Relaxed crystal structures

TlCa(NO2)3 (Cm), relaxed in HSE06:
{"group": "Cm", "cell": {"a": 8.059, "b": 7.988, "c": 5.629, "beta": 89.1}, "sites": [["Ca", "2a", 0, 0, 0], ["Tl", "2a", 0.5067, 0, 0.4705], ["N", "4b", 0.2416, 0.2915, 0.963], ["O", "4b", 0.2571, 0.1693, 0.0949], ["O", "4b", 0.1167, 0.287, 0.8357], ["N", "2a", 0.965, 0, 0.5292], ["O", "4b", 0.9582, 0.1305, 0.4105]]}

CaBiO2(NO2) (Cm), relaxed in HSE06:
{"group": "Cm", "cell": {"a": 5.625, "b": 5.56, "c": 6.959, "beta": 104.59}, "sites": [["Ca", "2a", 0, 0, 0], ["Bi", "2a", 0.4072, 0, 0.6682], ["N", "2a", 0.715, 0, 0.3315], ["O", "4b", 0.1977, 0.2489, 0.8161], ["O", "4b", 0.2631, 0.3122, 0.2521]]}

CaLaO2(NO2) (Cm), relaxed in HSE06:
{"group": "Cm", "cell": {"a": 5.941, "b": 5.815, "c": 6.4, "beta": 103.6}, "sites": [["Ca", "2a", 0, 0, 0], ["La", "2a", 0.4241, 0, 0.6755], ["N", "2a", 0.7257, 0, 0.2845], ["O", "4b", 0.1452, 0.3197, 0.3424], ["O", "4b", 0.2111, 0.2491, 0.8388]]}

CaLuO2(NO2) (Cmm2), relaxed in HSE06:
{"group": "Cmm2", "cell": {"a": 5.795, "b": 5.935, "c": 5.882}, "sites": [["Ca", "2a", 0, 0, 0], ["Lu", "2b", 0, 0.5, 0.2737], ["N", "2b", 0, 0.5, 0.7806], ["O", "4c", 0.25, 0.25, 0.165], ["O", "4d", 0.3198, 0, 0.6657]]}

CaYO2(NO2) (Cmm2), relaxed in HSE06:
{"group": "Cmm2", "cell": {"a": 5.843, "b": 5.992, "c": 5.963}, "sites": [["Ca", "2a", 0, 0, 0], ["Y", "2b", 0, 0.5, 0.274], ["N", "2b", 0, 0.5, 0.7847], ["O", "4c", 0.25, 0.25, 0.1616], ["O", "4d", 0.3208, 0, 0.6718]]}

CaScO2(NO2) (Cmm2), relaxed in HSE06:
{"group": "Cmm2", "cell": {"a": 5.608, "b": 5.719, "c": 5.764}, "sites": [["Ca", "2a", 0, 0, 0], ["Sc", "2b", 0, 0.5, 0.2739], ["N", "2b", 0, 0.5, 0.7765], ["O", "4c", 0.25, 0.25, 0.1814], ["O", "4d", 0.3143, 0, 0.6592]]}

CaYO2(NO2) (Cm), relaxed in HSE06:
{"group": "Cm", "cell": {"a": 6.739, "b": 3.763, "c": 7.758, "beta": 81.31}, "sites": [["Y", "2a", 0, 0, 0], ["Ca", "2a", 0.39, 0, 0.6526], ["O", "2a", 0.3379, 0, 0.9659], ["O", "2a", 0.0515, 0, 0.7214], ["O", "2a", 0.6477, 0, 0.1998], ["O", "2a", 0.8193, 0, 0.4026], ["N", "2a", 0.6505, 0, 0.3609]]}

CaYO2(NO2) (Cm), relaxed in HSE06:
{"group": "Cm", "cell": {"a": 6.812, "b": 3.705, "c": 7.807, "beta": 81.68}, "sites": [["Ca", "2a", 0, 0, 0], ["Y", "2a", 0.3844, 0, 0.6509], ["O", "2a", 0.3404, 0, 0.9264], ["O", "2a", 0.0569, 0, 0.6787], ["O", "2a", 0.6546, 0, 0.2059], ["O", "2a", 0.8116, 0, 0.4175], ["N", "2a", 0.6473, 0, 0.3642]]}
